Relaxed point defects in In4Sn3O12 (P-1)

Each is one defect in a periodic cell, named by the atoms that it adds and removes. Nearby atoms may have rearranged, and its site needn't be the most stable one. Unless it was free, the lattice is the bulk crystal's, which may come from another functional.

Mg in place of one In atom (In23MgO72Sn18, charge +3), loosely relaxed in r2SCAN:
114
Lattice="-7.1883 6.1933 -0.009 2.0948 2.4185 -12.0969 -11.3367 -6.1997 -0.0059" pbc="T T T"
O -10.034 -2.858 -11.723
O -7.808 -1.361 -11.682
O -2.687 4.904 -11.695
O -11.004 3.339 -11.616
O -4.857 3.353 -11.589
O -8.8 4.904 -11.649
In -12.906 4.229 -11.472
In -6.747 4.253 -11.465
In -0.58 4.269 -11.508
Sn -5.727 7.522 -11.1
Sn -10.943 1.306 -10.985
Sn -4.751 1.281 -11.009
O -6.836 1.465 -10.904
O -13.025 1.584 -10.933
O -0.592 1.525 -10.792
O -10.681 -0.58 -10.159
O -4.377 -0.545 -10.16
O -5.556 5.731 -10.098
In -8.841 -1.842 -9.939
In -9.711 4.41 -9.867
In -3.668 4.442 -9.892
O -15.773 2.21 -9.778
O -3.519 2.147 -9.588
O -9.615 2.158 -9.647
O -1.461 3.913 -9.536
O -6.428 -2.32 -9.418
O -7.465 3.738 -9.439
Sn -7.709 1.704 -9.059
Sn -13.883 1.868 -9.04
Sn -1.56 1.929 -9.046
O -8.303 -0.307 -8.589
O -14.236 -0.117 -8.599
O -11.966 1.399 -8.547
O -8.69 6.123 -8.518
O -5.865 1.228 -8.422
In -5.378 -0.849 -8.259
In -11.85 -0.747 -8.336
O 0.491 2.303 -8.335
O -10.357 -2.544 -8.201
In -6.517 5.248 -8.248
O -10.661 4.223 -7.983
O -4.641 4.177 -7.98
O -14.659 2.187 -7.152
In -10.584 2.233 -7.206
In -4.422 2.232 -7.213
O -8.414 1.87 -7.068
O -2.234 2.138 -7.126
Mg -9.484 -3.941 -6.855
Sn -14.898 -0.683 -6.688
Sn -9.573 5.475 -6.651
O -5.41 6.418 -6.667
O -12.87 -1.321 -6.591
O -6.591 -1.236 -6.558
Sn -8.559 -0.457 -6.573
O -10.512 0.049 -6.641
O -4.205 0.159 -6.542
O -7.625 4.715 -6.549
O -8.811 -2.323 -5.647
O -12.13 2.226 -5.62
O -5.897 2.2 -5.561
O -11.08 -3.961 -5.536
Sn -6.762 -3.054 -5.481
O -9.758 3.659 -5.543
O -3.621 3.746 -5.542
Sn -7.755 2.979 -5.383
Sn -1.586 3.1 -5.432
In -12.031 0.146 -4.974
O -14.233 0.329 -5.023
O -1.791 0.292 -4.975
In -5.729 0.137 -4.92
O -7.917 0.399 -4.876
In -6.819 6.327 -4.928
O -11.806 -1.779 -4.165
O -5.598 -1.808 -4.146
O -6.596 4.376 -4.149
In -9.909 -2.947 -3.87
In -10.929 3.187 -3.832
In -4.721 3.205 -3.827
O -10.619 1.042 -3.663
O -7.446 -3.598 -3.582
O -16.843 1.057 -3.561
O -4.487 1.046 -3.499
O -2.238 2.559 -3.509
O -8.394 2.564 -3.441
Sn -14.914 0.597 -3.083
Sn -8.748 0.582 -2.991
Sn -2.56 0.573 -3.046
O -15.107 -1.422 -2.688
O -8.965 -1.432 -2.674
O -9.985 4.758 -2.681
O -12.967 0.245 -2.467
O -0.629 0.213 -2.459
O -6.826 0.189 -2.354
In -12.795 -1.993 -2.256
In -6.629 -2.022 -2.253
In -7.617 4.203 -2.263
O -10.947 -3.223 -1.96
O -11.968 2.945 -1.926
O -5.771 2.953 -1.935
Sn -10.623 -5.074 -1.178
O -15.717 0.845 -1.192
O -9.608 0.835 -1.144
O -3.392 0.774 -1.127
Sn -11.685 1.109 -1.077
Sn -5.482 1.102 -1.106
In -15.833 -1.785 -0.657
In -9.688 -1.842 -0.638
In -3.492 -1.782 -0.613
O -7.586 -2.468 -0.455
O -13.77 -2.437 -0.456
O -11.581 -0.929 -0.452
O -8.595 3.769 -0.457
O -6.392 5.289 -0.531
O -5.378 -0.911 -0.401

Mg in place of one In atom (In23MgO72Sn18, atomic moments summing to 0.9 μB), loosely relaxed in r2SCAN:
114
Lattice="-7.1883 6.1933 -0.009 2.0948 2.4185 -12.0969 -11.3367 -6.1997 -0.0059" pbc="T T T"
O -10.021 -2.87 -11.696
O -8.826 4.868 -11.655
O -2.65 4.86 -11.661
O -7.824 -1.341 -11.647
O -11.037 3.338 -11.638
O -4.853 3.345 -11.636
In -12.926 4.241 -11.479
In -6.753 4.224 -11.478
In -0.557 4.261 -11.485
Sn -5.738 7.493 -11.115
Sn -10.941 1.32 -10.978
Sn -4.765 1.32 -10.977
O -13.037 1.549 -10.928
O -0.614 1.517 -10.868
O -6.855 1.59 -10.941
O -10.61 -0.539 -10.19
O -4.449 -0.534 -10.169
O -5.498 5.688 -10.19
In -9.776 4.425 -9.859
In -3.63 4.423 -9.869
In -8.787 -1.796 -9.838
O -15.81 2.165 -9.741
O -9.602 2.209 -9.665
O -3.413 2.218 -9.685
O -6.451 -2.366 -9.436
O -7.445 3.859 -9.431
O -1.246 3.86 -9.446
Sn -13.854 1.817 -9.025
Sn -7.664 1.838 -9.044
Sn -1.498 1.875 -9.034
O -14.233 -0.158 -8.63
O -8.012 -0.149 -8.592
O -5.74 1.365 -8.564
O -8.981 6.077 -8.588
O -11.931 1.334 -8.542
O 0.441 1.454 -8.376
In -11.609 -0.818 -8.262
In -5.503 -0.79 -8.274
In -6.485 5.427 -8.27
O -10.795 4.222 -7.975
O -4.652 4.217 -7.968
O -9.777 -2.055 -7.943
O -14.64 2.081 -7.154
In -10.579 2.259 -7.209
In -4.424 2.278 -7.183
Mg -9.582 -3.892 -7.064
O -8.409 2.131 -7.138
O -2.25 2.124 -7.125
Sn -8.65 -0.755 -6.68
Sn -14.846 -0.629 -6.695
Sn -9.664 5.519 -6.671
O -6.628 -1.369 -6.579
O -12.826 -1.308 -6.587
O -7.651 4.871 -6.584
O -10.454 0.17 -6.547
O -4.305 0.186 -6.543
O -5.332 6.433 -6.55
O -11.113 -3.947 -5.589
O -12.117 2.223 -5.603
O -5.944 2.219 -5.575
O -8.769 -2.497 -5.522
Sn -13.972 3.028 -5.455
O -9.787 3.746 -5.537
O -3.616 3.776 -5.539
Sn -7.767 3.095 -5.446
Sn -1.602 3.11 -5.432
In -12.002 0.148 -4.95
O -14.187 0.343 -4.989
O -8.009 0.267 -4.991
O -1.83 0.315 -4.98
In -6.833 6.365 -4.952
In -5.84 0.125 -4.928
O -11.797 -1.786 -4.151
O -6.615 4.41 -4.167
O -5.625 -1.817 -4.148
In -9.93 -2.995 -3.844
In -10.954 3.196 -3.846
In -4.752 3.192 -3.84
O -4.502 1.039 -3.566
O -10.67 1.058 -3.591
O -7.386 -3.647 -3.488
O -16.864 1.049 -3.543
O -8.378 2.544 -3.532
O -2.243 2.564 -3.508
Sn -14.937 0.575 -3.059
Sn -8.765 0.567 -3.077
Sn -2.59 0.573 -3.063
O -15.157 -1.438 -2.685
O -8.998 -1.441 -2.669
O -10.005 4.75 -2.688
O -13.006 0.203 -2.425
O -6.839 0.195 -2.418
O -0.669 0.203 -2.429
In -12.813 -1.999 -2.254
In -7.648 4.184 -2.291
In -6.642 -2.012 -2.247
O -10.973 -3.24 -1.933
O -11.979 2.943 -1.923
O -5.795 2.939 -1.936
Sn -10.652 -5.091 -1.15
O -15.754 0.842 -1.171
O -3.405 0.82 -1.158
O -9.59 0.858 -1.188
Sn -11.675 1.094 -1.112
Sn -5.497 1.09 -1.118
In -15.848 -1.835 -0.645
In -9.693 -1.831 -0.626
In -3.513 -1.822 -0.629
O -13.774 -2.442 -0.456
O -8.618 3.734 -0.494
O -6.395 5.266 -0.522
O -7.607 -2.443 -0.442
O -11.575 -0.92 -0.447
O -5.396 -0.925 -0.442

Mg in place of one In atom (In23MgO72Sn18, charge +2, atomic moments summing to 0.9 μB), loosely relaxed in r2SCAN:
114
Lattice="-7.1883 6.1933 -0.009 2.0948 2.4185 -12.0969 -11.3367 -6.1997 -0.0059" pbc="T T T"
O -10.015 -2.833 -11.719
O -7.792 -1.347 -11.714
O -2.688 4.895 -11.696
O -10.999 3.337 -11.623
O -4.872 3.36 -11.582
O -8.799 4.918 -11.65
In -12.893 4.236 -11.496
In -6.752 4.271 -11.469
In -0.587 4.257 -11.501
Sn -5.712 7.54 -11.11
Sn -10.952 1.299 -10.997
Sn -4.759 1.281 -11.022
O -6.839 1.441 -10.907
O -13.037 1.568 -10.935
O -0.567 1.571 -10.762
O -4.366 -0.536 -10.165
O -10.699 -0.583 -10.144
O -5.562 5.759 -10.097
In -8.82 -1.808 -9.984
In -9.715 4.392 -9.881
In -3.667 4.444 -9.897
O -9.618 2.134 -9.656
O -15.818 2.249 -9.728
O -3.55 2.135 -9.578
O -6.42 -2.307 -9.453
O -1.483 3.904 -9.518
O -7.477 3.736 -9.447
Sn -7.714 1.702 -9.067
Sn -1.611 1.921 -9.055
Sn -13.896 1.894 -9.044
O -8.281 -0.329 -8.595
O -14.226 -0.108 -8.61
O -11.977 1.438 -8.547
O -8.653 6.13 -8.516
O -5.886 1.229 -8.41
In -5.387 -0.841 -8.273
In -11.917 -0.694 -8.348
O 0.466 2.396 -8.235
In -6.523 5.246 -8.249
O -10.401 -2.533 -8.146
O -10.648 4.217 -7.997
O -4.639 4.172 -7.99
In -10.591 2.227 -7.195
In -4.433 2.227 -7.211
O -8.424 1.846 -7.067
O -2.242 2.127 -7.13
O -14.63 2.167 -7.139
Mg -9.419 -3.964 -6.8
Sn -14.893 -0.687 -6.69
O -10.521 0.03 -6.659
Sn -9.57 5.466 -6.658
O -5.408 6.405 -6.673
O -12.877 -1.328 -6.597
O -6.589 -1.236 -6.561
Sn -8.563 -0.452 -6.576
O -4.2 0.151 -6.565
O -7.633 4.681 -6.565
O -8.812 -2.333 -5.658
O -12.124 2.217 -5.613
O -5.906 2.192 -5.568
O -9.766 3.65 -5.552
O -11.087 -3.972 -5.548
Sn -6.746 -3.054 -5.481
O -3.622 3.738 -5.547
Sn -7.758 2.975 -5.377
Sn -1.586 3.098 -5.435
In -12.032 0.145 -4.96
O -14.236 0.317 -5.022
O -1.788 0.271 -4.98
In -5.727 0.134 -4.929
O -7.918 0.382 -4.87
In -6.822 6.33 -4.915
O -11.81 -1.782 -4.173
O -5.58 -1.809 -4.153
O -6.595 4.378 -4.162
In -9.917 -2.95 -3.876
In -10.915 3.171 -3.828
In -4.725 3.199 -3.831
O -10.617 1.038 -3.657
O -7.434 -3.597 -3.591
O -16.838 1.063 -3.57
O -4.484 1.038 -3.516
O -2.23 2.547 -3.518
O -8.391 2.56 -3.44
Sn -14.916 0.591 -3.093
Sn -2.565 0.567 -3.055
Sn -8.751 0.581 -2.994
O -15.118 -1.428 -2.69
O -8.979 -1.434 -2.681
O -9.989 4.75 -2.684
O -12.977 0.237 -2.472
O -0.635 0.204 -2.456
In -12.814 -1.996 -2.27
In -6.634 -2.026 -2.276
O -6.836 0.17 -2.334
In -7.614 4.2 -2.27
O -10.96 -3.221 -1.97
O -11.973 2.947 -1.923
O -5.786 2.946 -1.949
Sn -10.613 -5.074 -1.21
O -15.711 0.858 -1.205
O -9.608 0.842 -1.14
O -3.386 0.779 -1.135
Sn -11.689 1.101 -1.101
Sn -5.482 1.106 -1.112
In -15.834 -1.811 -0.666
In -9.69 -1.836 -0.657
In -3.493 -1.775 -0.625
O -13.765 -2.45 -0.456
O -7.572 -2.455 -0.467
O -11.583 -0.929 -0.456
O -8.604 3.796 -0.455
O -6.375 5.298 -0.526
O -5.355 -0.888 -0.368

Sb in place of one Sn atom (In24O72SbSn17, charge +1), loosely relaxed in r2SCAN:
114
Lattice="-7.1883 6.1933 -0.009 2.0948 2.4185 -12.0969 -11.3367 -6.1997 -0.0059" pbc="T T T"
O -7.815 -1.343 -11.651
O -4.843 3.337 -11.67
O -8.813 4.827 -11.669
O -2.641 4.866 -11.663
O -10.016 -2.865 -11.649
O -11.039 3.332 -11.649
In -12.925 4.233 -11.477
In -6.725 4.236 -11.475
In -0.56 4.248 -11.474
Sn -10.935 1.313 -10.981
Sn -4.76 1.322 -11.001
O -6.851 1.606 -10.961
Sn -5.77 7.51 -10.989
O -0.674 1.549 -10.932
O -13.019 1.566 -10.935
O -10.628 -0.535 -10.184
O -4.451 -0.531 -10.197
O -5.458 5.656 -10.189
In -8.788 -1.787 -9.86
In -9.79 4.42 -9.86
In -3.605 4.424 -9.865
O -15.771 2.203 -9.684
O -9.599 2.212 -9.672
O -3.419 2.21 -9.699
O -6.425 -2.345 -9.426
O -7.442 3.848 -9.429
O -1.268 3.849 -9.436
Sn -7.666 1.834 -9.051
Sn -13.841 1.835 -9.048
Sn -1.491 1.836 -9.049
O -14.203 -0.145 -8.6
O -8.035 -0.148 -8.612
O -5.756 1.353 -8.555
O -9.048 6.048 -8.608
O -11.932 1.356 -8.535
O 0.417 1.357 -8.54
In -11.68 -0.791 -8.28
In -5.493 -0.788 -8.278
In -6.499 5.411 -8.282
O -9.809 -1.988 -7.962
O -10.812 4.206 -7.954
O -4.636 4.207 -7.968
In -9.586 -3.935 -7.191
In -10.592 2.259 -7.184
In -4.421 2.265 -7.198
O -14.596 2.122 -7.135
O -8.408 2.051 -7.103
O -2.251 2.095 -7.129
Sn -14.833 -0.681 -6.683
Sn -8.668 -0.674 -6.687
Sn -9.663 5.525 -6.685
O -12.824 -1.34 -6.572
O -6.656 -1.302 -6.558
O -7.655 4.858 -6.583
O -10.488 0.179 -6.536
O -4.307 0.182 -6.535
O -5.323 6.376 -6.536
O -11.118 -3.974 -5.574
O -5.95 2.214 -5.567
O -8.785 -2.445 -5.532
O -12.127 2.232 -5.547
O -9.769 3.731 -5.523
O -3.623 3.743 -5.533
Sn -6.778 -3.108 -5.423
Sn -7.766 3.094 -5.442
Sn -1.613 3.075 -5.431
O -14.192 0.327 -4.992
O -1.846 0.305 -4.973
In -12.023 0.13 -4.934
In -5.822 0.142 -4.94
O -8.03 0.254 -4.902
In -6.853 6.338 -4.922
O -11.801 -1.809 -4.15
O -5.626 -1.788 -4.13
O -6.651 4.382 -4.144
In -9.936 -3.006 -3.846
In -10.951 3.206 -3.846
In -4.75 3.19 -3.826
O -10.57 1.037 -3.668
O -16.85 1.045 -3.578
O -7.423 -3.612 -3.49
O -4.536 1.022 -3.513
O -8.351 2.485 -3.486
O -2.253 2.551 -3.506
Sn -14.937 0.579 -3.069
Sb -8.765 0.581 -3.07
Sn -2.592 0.567 -3.052
O -15.149 -1.434 -2.678
O -9.049 -1.351 -2.695
O -9.98 4.736 -2.687
O -12.97 0.226 -2.477
O -6.925 0.217 -2.406
O -0.656 0.209 -2.428
In -12.817 -2.005 -2.259
In -6.616 -2.016 -2.234
In -7.638 4.195 -2.232
O -10.946 -3.242 -1.929
O -11.961 2.92 -1.946
O -5.795 2.949 -1.93
O -9.562 0.926 -1.272
O -15.752 0.85 -1.182
O -3.396 0.835 -1.162
Sn -10.657 -5.104 -1.12
Sn -11.693 1.095 -1.09
Sn -5.482 1.106 -1.126
In -9.699 -1.855 -0.617
In -15.853 -1.822 -0.633
In -3.502 -1.83 -0.63
O -13.762 -2.436 -0.457
O -7.623 -2.443 -0.468
O -11.555 -0.901 -0.462
O -5.409 -0.932 -0.516
O -8.614 3.741 -0.453
O -6.411 5.271 -0.468

Sb in place of one Sn atom (In24O72SbSn17, charge -1), loosely relaxed in r2SCAN:
114
Lattice="-7.1883 6.1933 -0.009 2.0948 2.4185 -12.0969 -11.3367 -6.1997 -0.0059" pbc="T T T"
O -11.027 3.343 -11.662
O -4.861 3.343 -11.663
O -8.823 4.871 -11.675
O -2.65 4.866 -11.654
O -10.009 -2.848 -11.646
O -7.803 -1.325 -11.649
In -0.568 4.24 -11.477
In -12.912 4.253 -11.484
In -6.741 4.258 -11.489
Sn -10.922 1.317 -11.005
Sn -4.763 1.323 -10.999
Sn -5.771 7.52 -10.998
O -13.01 1.559 -10.919
O -6.858 1.555 -10.925
O -0.679 1.582 -10.941
O -10.618 -0.532 -10.167
O -4.439 -0.526 -10.192
O -5.459 5.671 -10.187
In -8.789 -1.782 -9.877
In -9.791 4.423 -9.882
In -3.626 4.429 -9.866
O -15.782 2.214 -9.664
O -9.604 2.212 -9.676
O -3.441 2.219 -9.664
O -6.44 -2.323 -9.424
O -7.445 3.866 -9.447
O -1.262 3.857 -9.428
Sn -1.501 1.844 -9.054
Sn -13.837 1.848 -9.047
Sn -7.669 1.865 -9.047
O -14.198 -0.142 -8.601
O -9.044 6.056 -8.619
O -8.105 -0.119 -8.548
O -5.778 1.344 -8.528
O -11.94 1.361 -8.488
O 0.41 1.371 -8.546
In -11.693 -0.773 -8.286
In -5.455 -0.785 -8.28
In -6.509 5.421 -8.29
O -10.809 4.214 -7.974
O -4.646 4.212 -7.964
O -9.768 -1.968 -7.922
In -9.583 -3.948 -7.207
In -10.579 2.28 -7.181
In -4.419 2.268 -7.195
O -14.608 2.129 -7.132
O -8.414 2.131 -7.127
O -2.239 2.102 -7.124
Sn -14.829 -0.684 -6.683
Sb -8.657 -0.706 -6.673
Sn -9.658 5.542 -6.687
O -12.797 -1.316 -6.562
O -6.694 -1.327 -6.618
O -7.649 4.882 -6.589
O -10.421 0.164 -6.521
O -4.318 0.176 -6.535
O -5.32 6.381 -6.541
O -11.084 -3.952 -5.577
O -12.111 2.213 -5.581
O -5.947 2.234 -5.574
O -8.778 -2.387 -5.531
O -3.607 3.749 -5.535
O -9.788 3.766 -5.54
Sn -6.758 -3.122 -5.426
Sn -7.765 3.123 -5.438
Sn -1.59 3.09 -5.427
O -14.202 0.327 -4.991
O -8.029 0.272 -5.027
O -1.824 0.325 -4.978
In -12.027 0.145 -4.894
In -5.829 0.166 -4.91
In -6.842 6.357 -4.926
O -5.623 -1.796 -4.184
O -6.618 4.413 -4.154
O -11.775 -1.797 -4.143
In -9.919 -2.994 -3.82
In -10.933 3.209 -3.845
In -4.751 3.208 -3.831
O -16.856 1.053 -3.555
O -10.665 1.067 -3.576
O -4.48 1.067 -3.579
O -7.421 -3.624 -3.515
O -8.378 2.548 -3.527
O -2.209 2.565 -3.501
Sn -14.941 0.574 -3.062
Sn -8.766 0.58 -3.061
Sn -2.578 0.582 -3.057
O -15.151 -1.439 -2.674
O -8.983 -1.428 -2.68
O -9.997 4.759 -2.687
O -12.996 0.215 -2.467
O -6.813 0.21 -2.479
O -0.653 0.204 -2.421
In -6.636 -1.997 -2.254
In -7.643 4.191 -2.252
In -12.807 -2.005 -2.245
O -10.961 -3.244 -1.918
O -11.993 2.958 -1.949
O -5.803 2.956 -1.931
O -15.744 0.842 -1.171
O -9.577 0.854 -1.178
O -3.403 0.856 -1.175
Sn -10.649 -5.099 -1.123
Sn -11.669 1.108 -1.134
Sn -5.494 1.105 -1.125
In -15.857 -1.826 -0.628
In -9.688 -1.823 -0.631
In -3.513 -1.814 -0.636
O -7.607 -2.435 -0.46
O -11.577 -0.92 -0.48
O -5.404 -0.915 -0.47
O -8.617 3.757 -0.462
O -6.405 5.276 -0.452
O -13.774 -2.45 -0.448

Al in place of one Sn atom (AlIn24O72Sn17, charge -1), relaxed in r2SCAN:
114
Lattice="-7.1883 6.1933 -0.009 2.0948 2.4185 -12.0969 -11.3367 -6.1997 -0.0059" pbc="T T T"
O -7.806 -1.322 -11.662
O -11.018 3.336 -11.681
O -8.813 4.847 -11.676
O -2.655 4.863 -11.662
O -10.024 -2.853 -11.647
O -4.843 3.341 -11.641
In -12.907 4.247 -11.501
In -6.741 4.22 -11.527
In -0.581 4.243 -11.48
Sn -10.925 1.328 -11.021
Sn -4.754 1.319 -11.009
Sn -5.775 7.514 -10.997
O -13.017 1.563 -10.943
O -6.84 1.562 -10.939
O -0.679 1.565 -10.929
O -10.63 -0.519 -10.193
O -4.45 -0.527 -10.186
O -5.47 5.664 -10.183
In -8.775 -1.758 -9.861
In -9.793 4.412 -9.885
In -3.625 4.418 -9.871
O -15.775 2.215 -9.686
O -9.597 2.206 -9.687
O -3.418 2.202 -9.689
O -7.436 3.842 -9.451
O -6.418 -2.34 -9.436
O -1.263 3.85 -9.431
Sn -13.841 1.839 -9.059
Sn -7.666 1.835 -9.048
Sn -1.493 1.835 -9.042
O -14.209 -0.146 -8.614
O -8.029 -0.141 -8.585
O -9.046 6.042 -8.606
O -11.939 1.36 -8.535
O -5.758 1.36 -8.53
O 0.414 1.355 -8.522
In -11.661 -0.786 -8.277
In -5.491 -0.781 -8.262
In -6.511 5.396 -8.273
O -9.795 -1.978 -7.961
O -10.813 4.2 -7.971
O -4.632 4.199 -7.963
In -9.577 -3.924 -7.183
In -10.604 2.259 -7.179
In -4.428 2.256 -7.164
O -14.582 2.104 -7.135
O -8.428 2.08 -7.119
O -2.251 2.104 -7.127
Sn -14.815 -0.679 -6.685
Sn -9.668 5.504 -6.674
O -12.817 -1.346 -6.583
O -6.647 -1.315 -6.558
Sn -8.655 -0.642 -6.629
O -7.663 4.833 -6.57
O -10.502 0.177 -6.541
O -4.31 0.173 -6.514
O -5.311 6.373 -6.538
O -11.111 -3.976 -5.577
O -12.119 2.216 -5.553
O -5.96 2.219 -5.562
O -8.772 -2.464 -5.547
O -9.799 3.729 -5.524
O -3.617 3.742 -5.527
Sn -6.753 -3.102 -5.424
Sn -7.811 3.025 -5.38
Sn -1.6 3.082 -5.429
O -14.169 0.303 -4.987
O -1.838 0.307 -4.973
In -11.969 0.146 -4.868
In -5.911 0.156 -4.857
O -8.076 0.304 -4.895
In -6.848 6.333 -4.922
O -11.797 -1.82 -4.155
O -5.6 -1.8 -4.14
O -6.649 4.385 -4.144
In -9.891 -2.954 -3.82
In -10.896 3.125 -3.804
In -4.77 3.199 -3.831
O -16.843 1.061 -3.589
O -7.399 -3.626 -3.505
O -10.572 0.993 -3.543
O -4.513 1.051 -3.545
O -8.414 2.466 -3.474
O -2.235 2.549 -3.504
Sn -14.935 0.577 -3.075
Al -8.773 0.581 -3.059
Sn -2.594 0.566 -3.051
O -15.163 -1.436 -2.684
O -8.993 -1.331 -2.719
O -9.997 4.745 -2.679
O -12.991 0.197 -2.47
O -6.932 0.259 -2.452
O -0.658 0.195 -2.42
In -12.805 -2.015 -2.259
In -6.688 -1.935 -2.283
In -7.684 4.139 -2.265
O -10.954 -3.249 -1.935
O -11.986 2.939 -1.939
O -5.8 2.967 -1.924
O -9.517 0.852 -1.252
O -15.757 0.84 -1.188
O -3.424 0.844 -1.172
Sn -11.595 1.081 -1.191
Sn -5.536 1.091 -1.167
Sn -10.658 -5.097 -1.115
In -9.654 -1.775 -0.693
In -15.866 -1.83 -0.639
In -3.525 -1.834 -0.632
O -13.776 -2.446 -0.468
O -7.599 -2.442 -0.471
O -11.56 -0.923 -0.485
O -5.411 -0.92 -0.492
O -8.621 3.761 -0.448
O -6.41 5.28 -0.45

Al in place of one Sn atom (AlIn24O72Sn17, charge +1), loosely relaxed in r2SCAN:
114
Lattice="-7.1883 6.1933 -0.009 2.0948 2.4185 -12.0969 -11.3367 -6.1997 -0.0059" pbc="T T T"
O -10.024 -2.874 -11.656
O -7.846 -1.308 -11.654
O -8.726 4.647 -11.741
O -2.635 4.853 -11.66
O -11.114 3.338 -11.613
O -4.843 3.361 -11.644
In -5.782 -1.912 -11.463
In -0.56 4.254 -11.482
In -6.672 4.259 -11.322
Sn -10.943 1.304 -10.97
Sn -4.77 1.344 -10.969
O -6.895 1.763 -11.046
Sn -5.751 7.508 -11.001
O -13.021 1.503 -10.903
O -0.656 1.472 -10.919
O -10.623 -0.536 -10.17
O -4.414 -0.528 -10.198
O -5.441 5.68 -10.141
In -8.789 -1.784 -9.852
In -9.772 4.412 -9.858
In -3.567 4.434 -9.848
O -15.767 2.207 -9.679
O -9.6 2.218 -9.695
O -3.404 2.227 -9.671
O -6.428 -2.347 -9.44
O -1.237 3.841 -9.437
O -7.461 3.88 -9.352
Sn -7.681 1.844 -9.066
Sn -13.832 1.833 -9.036
Sn -1.477 1.834 -9.042
O -5.736 1.362 -8.678
O -14.181 -0.151 -8.58
O -8.013 -0.138 -8.608
O -9.048 6.046 -8.616
O -11.914 1.358 -8.499
O 0.421 1.375 -8.496
In -11.663 -0.793 -8.256
In -5.475 -0.8 -8.294
In -6.488 5.441 -8.218
O -10.801 4.182 -7.953
O -4.634 4.217 -7.964
O -9.793 -1.964 -7.94
In -9.576 -3.916 -7.152
In -4.41 2.262 -7.243
O -14.57 2.103 -7.119
O -8.404 2.065 -7.114
O -2.24 2.1 -7.129
In -10.584 2.253 -7.132
Sn -14.83 -0.686 -6.67
Sn -8.631 -0.662 -6.659
Sn -9.66 5.504 -6.684
O -6.62 -1.357 -6.594
O -12.81 -1.337 -6.555
O -4.305 0.186 -6.588
O -7.664 4.854 -6.551
O -5.319 6.383 -6.505
O -10.471 0.185 -6.438
O -5.917 2.227 -5.626
O -11.108 -3.967 -5.538
O -8.769 -2.46 -5.537
O -9.791 3.724 -5.508
O -3.602 3.744 -5.528
Sn -6.765 -3.113 -5.404
O -12.101 2.181 -5.439
Sn -7.759 3.062 -5.411
Sn -1.606 3.063 -5.426
In -5.811 0.148 -4.977
O -14.223 0.328 -4.988
O -1.866 0.307 -4.973
In -12.062 0.104 -4.891
O -7.963 0.233 -4.94
In -6.866 6.346 -4.878
O -11.795 -1.802 -4.126
O -5.634 -1.778 -4.139
O -6.607 4.391 -4.144
In -9.885 -2.932 -3.804
In -4.744 3.186 -3.836
In -10.968 3.25 -3.811
O -10.406 1.033 -3.573
O -7.429 -3.617 -3.482
O -4.526 1.011 -3.54
O -16.885 1.074 -3.516
O -8.269 2.413 -3.533
O -2.252 2.543 -3.501
Al -8.519 0.54 -3.237
Sn -14.972 0.582 -3.07
Sn -2.595 0.555 -3.044
O -15.13 -1.431 -2.673
O -8.966 -1.291 -2.698
O -9.974 4.713 -2.653
O -12.978 0.24 -2.551
O -0.666 0.17 -2.434
O -6.942 0.254 -2.351
In -12.834 -2.021 -2.262
In -7.649 4.093 -2.264
In -6.715 -1.925 -2.248
O -10.044 1.046 -2.087
O -10.966 -3.233 -1.923
O -12.06 2.964 -1.927
O -5.751 2.953 -1.924
O -15.754 0.833 -1.156
O -3.4 0.824 -1.162
Sn -10.665 -5.114 -1.147
Sn -11.886 1.12 -1.073
Sn -5.495 1.086 -1.143
In -9.708 -1.828 -0.685
In -15.859 -1.83 -0.63
In -10.699 4.327 -0.631
O -13.753 -2.431 -0.451
O -11.569 -0.85 -0.474
O -8.61 3.655 -0.453
O -6.423 5.256 -0.47
O -7.639 -2.417 -0.423
O -5.397 -0.928 -0.446
